Relaxed point defects in LaGaO3 (Pnma)

Each is one defect in a periodic cell, named by the atoms that it adds and removes. Nearby atoms may have rearranged, and its site needn't be the most stable one. Unless it was free, the lattice is the bulk crystal's, which may come from another functional.

One interstitial Li atom (Ga16La16LiO48, charge +1), loosely relaxed in r2SCAN:
81
Lattice="-11.0029 0 0 -5.5014 7.7815 5.5228 -5.5014 7.7815 -5.5228" pbc="T T T"
Ga -16.473 7.778 -5.506
O -9.459 8.043 -4.346
O -14.998 8.086 -4.251
O -12.239 8.044 -4.035
O -6.723 8.038 -4.018
O -13.721 5.825 -3.15
O -8.228 5.848 -3.076
La -11.218 5.827 -2.814
Ga -13.777 7.79 -2.765
Ga -8.238 7.807 -2.815
La -16.381 9.733 -2.795
La -10.857 9.674 -2.777
Ga -8.236 3.893 -2.734
La -5.638 5.84 -2.718
O -13.832 9.737 -2.377
O -8.268 9.704 -2.382
O -9.842 4.179 -1.581
O -4.288 4.15 -1.585
O -9.873 7.559 -1.615
O -15.291 7.47 -1.503
O -9.738 11.909 -1.525
O -15.233 12.005 -1.547
O -12.556 4.119 -1.256
O -12.572 7.512 -1.261
O -17.993 11.938 -1.268
O -7.045 7.503 -1.224
O -12.504 12.001 -1.237
O -7.069 4.246 -1.06
O -5.514 1.887 -0.481
O -11.046 1.927 -0.392
O -16.499 9.735 -0.394
O -11.117 9.745 -0.362
La -8.719 5.986 -0.299
Ga -5.365 3.755 -0.061
La -8.12 1.942 0.043
La -2.59 1.89 -0.04
Ga -11.028 3.854 -0.017
La -13.855 5.815 -0.028
Ga -5.502 7.748 0.02
Ga -11.102 7.829 -0.031
La -13.68 9.745 0.015
La -8.083 9.732 0.024
Ga -16.477 11.672 -0.031
Ga -10.997 11.671 0.009
La -19.322 13.598 -0.034
La -13.859 13.61 -0.004
O -11.068 5.844 0.309
O -16.466 13.609 0.349
O -10.894 13.614 0.366
O -5.342 5.785 0.466
Li -6.916 5.024 0.877
O -3.921 3.502 1.193
O -9.469 3.638 1.198
O -9.502 8.009 1.155
O -14.964 11.411 1.224
O -9.467 11.353 1.21
O -14.99 8.087 1.272
O -12.213 3.599 1.516
O -12.262 8.06 1.504
O -6.71 8.124 1.501
O -17.73 11.409 1.498
O -6.648 3.454 1.555
O -12.207 11.443 1.585
O -8.037 5.789 2.17
O -13.737 5.818 2.382
Ga -2.734 3.855 2.736
Ga -8.207 7.71 2.69
La -16.376 9.744 2.715
La -10.847 9.687 2.651
Ga -8.263 11.637 2.74
Ga -8.232 3.888 2.76
La -11.142 5.807 2.769
Ga -13.732 7.797 2.761
La -5.474 5.883 2.931
O -8.31 9.677 3.085
O -13.769 9.754 3.16
O -9.707 7.4 3.937
O -15.195 7.53 4.055
O -12.472 7.457 4.232
O -6.976 7.46 4.258
Ga -10.979 7.76 5.473
